Relaxed structures from a DFT study of the ligand transfer F* + SiCl4 → Cl* + SiFCl3, which hands Cl to a top Al atom (originally bonded to 5 F) on α-AlF3(01-12) at its fivefold site

They can include metastable forms and reference structures, such as a clean host or a free molecule. Learned potentials proposed many of the starting structures, and made any amorphous part.

A slab (Al48Cl4F144Si), relaxed in r2SCAN+rVV10 with the first 56 atoms held:
197
Lattice="13.872 0 0 0.5614 13.8607 0 0 0 27.5" pbc="T T F"
F 6.68 0.451 6
F 13.616 0.451 6.001
F 3.353 3.916 6
F 10.285 3.914 6.001
F 6.958 7.379 6.001
F 13.898 7.383 6
F 3.633 10.847 6
F 10.57 10.849 6
F 1.965 0.369 7.363
F 8.901 0.369 7.363
F 3.991 1.794 7.396
F 10.927 1.794 7.397
F 5.574 3.834 7.363
F 12.509 3.834 7.362
F 0.663 5.26 7.395
F 7.6 5.259 7.396
F 2.246 7.3 7.363
F 9.181 7.299 7.362
F 4.272 8.725 7.396
F 11.207 8.725 7.395
F 5.854 10.765 7.363
F 12.791 10.765 7.363
F 0.944 12.19 7.396
F 7.88 12.19 7.396
Al 0.153 0.141 7.579
Al 7.089 0.141 7.579
Al 3.762 3.606 7.579
Al 10.697 3.606 7.58
Al 0.434 7.072 7.579
Al 7.37 7.071 7.579
Al 4.042 10.536 7.579
Al 10.978 10.537 7.579
Al 3.605 0.18 7.966
Al 10.541 0.18 7.967
Al 0.277 3.646 7.966
Al 7.214 3.645 7.967
Al 3.886 7.111 7.966
Al 10.822 7.111 7.965
Al 0.559 10.576 7.966
Al 7.494 10.576 7.966
F 6.93 1.913 8.076
F 13.866 1.913 8.076
F 2.002 3.298 8.083
F 8.938 3.297 8.086
F 3.603 5.378 8.076
F 10.539 5.378 8.075
F 5.611 6.763 8.085
F 12.546 6.763 8.082
F 7.211 8.843 8.075
F 14.147 8.843 8.077
F 2.283 10.227 8.084
F 9.219 10.228 8.083
F 3.883 12.308 8.076
F 10.819 12.308 8.077
F 5.891 13.693 8.084
F 12.827 13.693 8.084
F 4.143 3.338 9.419
F 0.814 6.804 9.421
F 7.748 6.805 9.423
F 4.421 10.27 9.424
F 11.358 10.267 9.419
F 1.094 13.732 9.423
F 8.029 13.734 9.422
F 11.062 3.355 9.453
F 3.293 0.603 9.616
F 10.23 0.601 9.616
F 6.915 4.074 9.616
F 13.836 4.069 9.613
F 3.572 7.536 9.615
F 10.51 7.52 9.617
F 7.179 11 9.614
F 14.119 11.001 9.616
F 5.458 0.597 10.877
F 12.395 0.592 10.882
F 0.675 2.011 10.876
F 7.606 2.016 10.878
F 2.13 4.061 10.865
F 9.074 4.068 10.927
F 4.276 5.483 10.876
F 11.21 5.474 10.933
F 5.736 7.53 10.876
F 12.674 7.525 10.872
F 0.949 8.946 10.879
F 7.883 8.948 10.877
F 2.412 10.993 10.879
F 9.346 10.994 10.873
F 4.558 12.412 10.884
F 11.495 12.408 10.875
Al 0.275 0.276 11.14
Al 7.211 0.277 11.137
Al 3.881 3.742 11.133
Al 0.553 7.205 11.138
Al 7.488 7.208 11.14
Al 4.163 10.672 11.14
Al 11.099 10.67 11.133
Al 10.822 3.734 11.204
Al 0.418 3.741 11.345
Al 7.633 10.676 11.349
Al 3.745 0.28 11.351
Al 10.681 0.274 11.352
Al 7.355 3.747 11.351
Al 4.024 7.21 11.35
Al 10.96 7.208 11.353
Al 0.698 10.674 11.35
F 3.496 2.044 11.613
F 10.429 2.026 11.627
F 5.598 3.421 11.6
F 12.549 3.405 11.617
F 7.097 5.511 11.616
F 14.043 5.506 11.612
F 2.271 6.887 11.611
F 9.203 6.893 11.616
F 3.775 8.974 11.616
F 10.709 8.974 11.603
F 12.817 10.349 11.609
F 5.88 10.351 11.612
F 7.382 12.438 11.612
F 14.322 12.437 11.617
F 2.554 13.815 11.613
F 9.487 13.809 11.611
F 6.9 0.742 12.873
F 13.843 0.742 12.878
F 3.563 4.21 12.863
F 7.174 7.683 12.873
F 14.121 7.676 12.873
F 3.859 11.138 12.878
F 10.791 11.133 12.867
F 10.559 4.14 12.966
F 4.135 0.011 13.072
F 0.818 3.462 13.06
F 7.739 3.466 13.064
F 4.412 6.936 13.071
F 11.361 6.963 13.065
F 1.093 10.403 13.069
F 8.02 10.4 13.068
F 11.63 13.848 13.071
F 5.722 4.115 14.339
F 2.123 0.636 14.428
F 9.05 0.631 14.431
F 4.285 2.144 14.416
F 11.186 2.107 14.437
F 12.687 4.096 14.436
F 0.947 5.609 14.379
F 7.877 5.621 14.404
F 2.403 7.559 14.435
F 9.332 7.596 14.409
F 4.547 9.073 14.409
F 11.503 9.075 14.394
F 6.011 11.027 14.433
F 12.952 11.031 14.412
F 1.227 12.539 14.414
F 8.156 12.537 14.398
Al 0.378 0.416 14.527
Al 7.31 0.414 14.521
Al 3.99 3.882 14.506
Al 0.658 7.342 14.52
Al 7.595 7.356 14.517
Al 4.268 10.81 14.527
Al 11.208 10.802 14.512
Al 10.939 3.855 14.687
Al 3.888 0.399 14.915
Al 10.818 0.376 14.911
Al 0.573 3.865 14.891
Al 7.467 3.87 14.879
Al 4.169 7.325 14.915
Al 11.102 7.338 14.895
Al 0.84 10.791 14.91
Al 7.781 10.794 14.911
F 5.687 0.08 15.1
F 12.626 0.084 15.102
F 0.253 2.062 15.137
F 7.163 2.063 15.118
F 2.369 3.543 15.069
F 9.24 3.565 15.114
F 3.866 5.521 15.134
F 10.759 5.572 15.085
F 5.969 7.024 15.094
F 12.907 7.016 15.099
F 0.532 8.99 15.124
F 7.46 8.997 15.139
F 2.64 10.485 15.098
F 9.579 10.472 15.084
F 11.073 12.438 15.115
F 4.139 12.457 15.131
F 7.089 4.295 16.446
F 10.515 0.704 16.515
F 3.607 0.819 16.498
F 0.368 4.303 16.484
F 3.893 7.749 16.498
F 10.823 7.779 16.477
F 0.552 11.206 16.493
F 7.516 11.23 16.493
Cl 11.531 3.521 17.127
Cl 9.289 5.659 18.265
Cl 8.635 2.383 18.402
Si 10.021 3.816 18.548
Cl 10.993 3.691 20.303

A slab (Al48Cl4F144Si), relaxed in r2SCAN+rVV10 with the first 56 atoms held:
197
Lattice="13.872 0 0 0.5614 13.8607 0 0 0 27.5" pbc="T T F"
F 6.68 0.451 6
F 13.616 0.451 6.001
F 3.353 3.916 6
F 10.285 3.914 6.001
F 6.958 7.379 6.001
F 13.898 7.383 6
F 3.633 10.847 6
F 10.57 10.849 6
F 1.965 0.369 7.363
F 8.901 0.369 7.363
F 3.991 1.794 7.396
F 10.927 1.794 7.397
F 5.574 3.834 7.363
F 12.509 3.834 7.362
F 0.663 5.26 7.395
F 7.6 5.259 7.396
F 2.246 7.3 7.363
F 9.181 7.299 7.362
F 4.272 8.725 7.396
F 11.207 8.725 7.395
F 5.854 10.765 7.363
F 12.791 10.765 7.363
F 0.944 12.19 7.396
F 7.88 12.19 7.396
Al 0.153 0.141 7.579
Al 7.089 0.141 7.579
Al 3.762 3.606 7.579
Al 10.697 3.606 7.58
Al 0.434 7.072 7.579
Al 7.37 7.071 7.579
Al 4.042 10.536 7.579
Al 10.978 10.537 7.579
Al 3.605 0.18 7.966
Al 10.541 0.18 7.967
Al 0.277 3.646 7.966
Al 7.214 3.645 7.967
Al 3.886 7.111 7.966
Al 10.822 7.111 7.965
Al 0.559 10.576 7.966
Al 7.494 10.576 7.966
F 6.93 1.913 8.076
F 13.866 1.913 8.076
F 2.002 3.298 8.083
F 8.938 3.297 8.086
F 3.603 5.378 8.076
F 10.539 5.378 8.075
F 5.611 6.763 8.085
F 12.546 6.763 8.082
F 7.211 8.843 8.075
F 14.147 8.843 8.077
F 2.283 10.227 8.084
F 9.219 10.228 8.083
F 3.883 12.308 8.076
F 10.819 12.308 8.077
F 5.891 13.693 8.084
F 12.827 13.693 8.084
F 4.142 3.337 9.419
F 11.063 3.353 9.45
F 0.813 6.804 9.422
F 7.748 6.806 9.423
F 4.421 10.27 9.424
F 11.357 10.267 9.42
F 1.094 13.732 9.423
F 8.029 13.734 9.423
F 3.294 0.603 9.616
F 10.229 0.601 9.616
F 6.914 4.073 9.616
F 13.837 4.069 9.614
F 3.572 7.537 9.615
F 10.51 7.52 9.618
F 7.18 11.001 9.614
F 14.118 11.001 9.615
F 5.459 0.599 10.88
F 12.395 0.591 10.883
F 0.676 2.011 10.876
F 7.606 2.016 10.878
F 2.131 4.061 10.869
F 9.073 4.067 10.924
F 4.275 5.483 10.876
F 11.21 5.474 10.93
F 5.735 7.53 10.876
F 12.673 7.525 10.873
F 0.949 8.946 10.879
F 7.883 8.949 10.877
F 2.412 10.993 10.877
F 9.346 10.995 10.876
F 4.559 12.411 10.884
F 11.495 12.407 10.876
Al 0.276 0.276 11.14
Al 7.212 0.277 11.139
Al 3.882 3.742 11.133
Al 0.552 7.205 11.138
Al 7.488 7.209 11.14
Al 4.163 10.672 11.14
Al 11.098 10.669 11.135
Al 10.823 3.734 11.197
Al 10.68 0.273 11.349
Al 0.419 3.741 11.347
Al 0.698 10.674 11.35
Al 7.633 10.676 11.349
Al 3.747 0.28 11.352
Al 7.354 3.747 11.35
Al 4.023 7.21 11.35
Al 10.96 7.208 11.355
F 3.496 2.043 11.613
F 10.43 2.025 11.625
F 5.598 3.421 11.6
F 12.549 3.404 11.614
F 7.097 5.512 11.614
F 14.042 5.506 11.612
F 2.27 6.887 11.611
F 9.203 6.893 11.616
F 3.774 8.974 11.615
F 10.709 8.974 11.605
F 12.816 10.35 11.61
F 5.879 10.352 11.612
F 7.381 12.439 11.613
F 14.323 12.437 11.617
F 2.555 13.814 11.613
F 9.487 13.809 11.611
F 6.91 0.743 12.877
F 13.845 0.744 12.877
F 3.569 4.209 12.865
F 7.175 7.685 12.872
F 14.118 7.678 12.873
F 3.856 11.136 12.878
F 10.791 11.13 12.872
F 10.562 4.14 12.956
F 4.14 0.009 13.071
F 0.812 3.462 13.064
F 7.732 3.466 13.063
F 4.411 6.936 13.07
F 11.359 6.966 13.069
F 1.093 10.403 13.068
F 8.019 10.403 13.068
F 11.624 13.842 13.07
F 2.129 0.639 14.417
F 4.289 2.142 14.414
F 11.193 2.101 14.422
F 5.724 4.115 14.362
F 0.943 5.608 14.371
F 7.88 5.622 14.387
F 2.4 7.561 14.429
F 9.331 7.595 14.412
F 4.544 9.072 14.414
F 11.498 9.073 14.422
F 6.007 11.028 14.428
F 12.949 11.031 14.405
F 1.235 12.54 14.411
F 8.155 12.539 14.399
Al 0.387 0.418 14.525
Al 7.31 0.417 14.528
F 9.053 0.629 14.464
Al 3.992 3.88 14.509
F 12.683 4.089 14.457
Al 0.655 7.342 14.52
Al 7.593 7.355 14.518
Al 4.264 10.809 14.527
Al 11.206 10.802 14.518
Al 10.934 3.843 14.671
Al 3.89 0.398 14.913
Al 10.832 0.374 14.902
Al 0.575 3.866 14.9
Al 7.475 3.877 14.883
Al 4.166 7.323 14.915
Al 11.097 7.328 14.905
Al 0.838 10.793 14.908
Al 7.776 10.796 14.91
F 5.687 0.081 15.104
F 12.634 0.077 15.09
F 0.259 2.061 15.144
F 7.157 2.069 15.121
F 2.371 3.538 15.068
F 9.244 3.544 15.091
F 3.861 5.52 15.131
F 10.758 5.557 15.077
F 5.967 7.023 15.092
F 12.904 7.013 15.1
F 0.529 8.992 15.123
F 7.457 8.999 15.135
F 2.638 10.486 15.102
F 9.575 10.481 15.087
F 11.077 12.441 15.126
F 4.137 12.457 15.129
F 10.574 0.727 16.513
F 3.6 0.815 16.496
F 0.386 4.326 16.488
F 7.135 4.326 16.451
F 3.88 7.737 16.498
F 10.811 7.738 16.492
F 0.54 11.215 16.488
F 7.502 11.228 16.492
Cl 11.507 3.598 17.172
Cl 8.541 2.217 18.188
Si 10.402 2.723 18.727
Cl 11.482 1.187 19.43
Cl 10.315 4.189 20.106

A slab (Al48Cl4F144Si), relaxed in r2SCAN+rVV10 with the first 56 atoms held:
197
Lattice="13.872 0 0 0.5614 13.8607 0 0 0 27.5" pbc="T T F"
F 6.68 0.451 6
F 13.616 0.451 6.001
F 3.353 3.916 6
F 10.285 3.914 6.001
F 6.958 7.379 6.001
F 13.898 7.383 6
F 3.633 10.847 6
F 10.57 10.849 6
F 1.965 0.369 7.363
F 8.901 0.369 7.363
F 3.991 1.794 7.396
F 10.927 1.794 7.397
F 5.574 3.834 7.363
F 12.509 3.834 7.362
F 0.663 5.26 7.395
F 7.6 5.259 7.396
F 2.246 7.3 7.363
F 9.181 7.299 7.362
F 4.272 8.725 7.396
F 11.207 8.725 7.395
F 5.854 10.765 7.363
F 12.791 10.765 7.363
F 0.944 12.19 7.396
F 7.88 12.19 7.396
Al 0.153 0.141 7.579
Al 7.089 0.141 7.579
Al 3.762 3.606 7.579
Al 10.697 3.606 7.58
Al 0.434 7.072 7.579
Al 7.37 7.071 7.579
Al 4.042 10.536 7.579
Al 10.978 10.537 7.579
Al 3.605 0.18 7.966
Al 10.541 0.18 7.967
Al 0.277 3.646 7.966
Al 7.214 3.645 7.967
Al 3.886 7.111 7.966
Al 10.822 7.111 7.965
Al 0.559 10.576 7.966
Al 7.494 10.576 7.966
F 6.93 1.913 8.076
F 13.866 1.913 8.076
F 2.002 3.298 8.083
F 8.938 3.297 8.086
F 3.603 5.378 8.076
F 10.539 5.378 8.075
F 5.611 6.763 8.085
F 12.546 6.763 8.082
F 7.211 8.843 8.075
F 14.147 8.843 8.077
F 2.283 10.227 8.084
F 9.219 10.228 8.083
F 3.883 12.308 8.076
F 10.819 12.308 8.077
F 5.891 13.693 8.084
F 12.827 13.693 8.084
F 4.139 3.339 9.423
F 11.079 3.336 9.421
F 0.813 6.803 9.42
F 7.737 6.816 9.444
F 4.419 10.271 9.424
F 11.357 10.269 9.422
F 1.092 13.735 9.424
F 8.029 13.733 9.421
F 3.291 0.604 9.615
F 10.229 0.602 9.616
F 6.901 4.065 9.616
F 13.839 4.068 9.615
F 3.588 7.536 9.617
F 10.515 7.533 9.614
F 7.181 10.989 9.616
F 14.116 11.001 9.615
F 5.456 0.599 10.878
F 12.393 0.595 10.88
F 0.668 2.015 10.882
F 7.605 2.011 10.879
F 2.131 4.063 10.881
F 9.068 4.056 10.877
F 4.279 5.481 10.883
F 11.224 5.477 10.88
F 5.746 7.53 10.927
F 12.678 7.529 10.875
F 0.949 8.947 10.88
F 7.884 8.941 10.919
F 2.408 10.996 10.876
F 9.346 10.992 10.873
F 4.554 12.413 10.883
F 11.492 12.409 10.885
Al 0.273 0.276 11.141
Al 7.208 0.274 11.137
Al 3.883 3.742 11.14
Al 10.82 3.739 11.136
Al 0.556 7.206 11.137
Al 4.159 10.673 11.141
Al 11.096 10.669 11.14
Al 7.499 7.199 11.187
Al 0.695 10.675 11.35
Al 3.743 0.28 11.351
Al 10.679 0.277 11.352
Al 0.417 3.744 11.351
Al 7.353 3.739 11.35
Al 4.026 7.211 11.355
Al 10.967 7.207 11.35
Al 7.631 10.674 11.352
F 3.492 2.043 11.614
F 10.433 2.04 11.614
F 5.598 3.413 11.611
F 12.537 3.416 11.611
F 7.105 5.492 11.622
F 14.039 5.507 11.614
F 2.27 6.884 11.602
F 9.224 6.867 11.61
F 3.769 8.976 11.614
F 10.712 8.971 11.613
F 5.875 10.356 11.615
F 12.814 10.351 11.611
F 7.38 12.44 11.606
F 14.318 12.439 11.616
F 2.55 13.817 11.613
F 9.487 13.815 11.612
F 6.901 0.738 12.875
F 13.838 0.741 12.879
F 3.58 4.205 12.878
F 10.512 4.202 12.869
F 7.246 7.611 12.939
F 14.128 7.671 12.874
F 3.844 11.141 12.877
F 10.789 11.13 12.879
F 4.129 0.006 13.071
F 11.07 0.001 13.071
F 0.807 3.469 13.07
F 7.735 3.454 13.07
F 4.384 6.937 13.073
F 11.366 6.95 13.068
F 1.084 10.404 13.069
F 8.031 10.433 13.064
F 2.117 0.633 14.429
F 9.056 0.635 14.415
F 4.267 2.142 14.405
F 11.214 2.136 14.4
F 5.729 4.094 14.444
F 12.667 4.094 14.419
F 0.95 5.604 14.407
F 7.898 5.573 14.432
F 2.398 7.57 14.439
F 9.364 7.575 14.448
F 4.541 9.082 14.422
F 11.491 9.075 14.444
F 12.939 11.035 14.413
F 5.997 11.059 14.401
F 1.215 12.539 14.415
F 8.162 12.542 14.422
Al 0.373 0.414 14.528
Al 7.312 0.412 14.523
Al 3.983 3.879 14.528
Al 10.923 3.872 14.515
Al 0.66 7.342 14.523
Al 4.259 10.817 14.525
Al 11.196 10.812 14.53
Al 7.623 7.312 14.645
Al 3.884 0.398 14.914
Al 10.819 0.397 14.91
Al 7.498 3.847 14.91
Al 0.558 3.861 14.912
Al 4.163 7.327 14.912
Al 11.114 7.323 14.917
Al 0.829 10.791 14.911
Al 7.761 10.796 14.898
F 5.936 6.993 15.049
F 5.683 0.087 15.092
F 12.619 0.09 15.102
F 0.246 2.06 15.133
F 7.184 2.051 15.135
F 2.356 3.545 15.098
F 9.299 3.528 15.082
F 3.842 5.52 15.134
F 10.793 5.523 15.097
F 12.912 7.004 15.089
F 0.52 8.991 15.124
F 7.422 9.022 15.059
F 2.63 10.492 15.099
F 9.568 10.486 15.1
F 4.128 12.462 15.138
F 11.071 12.458 15.136
F 3.609 0.831 16.495
F 10.528 0.83 16.49
F 7.22 4.232 16.511
F 0.266 4.283 16.493
F 3.893 7.736 16.502
F 10.89 7.698 16.526
F 0.533 11.205 16.493
F 7.47 11.197 16.487
Cl 7.902 7.274 17.241
Cl 10.029 4.691 18.014
Si 8.686 6.015 18.71
Cl 7.138 5.095 19.589
Cl 9.587 7.273 19.993
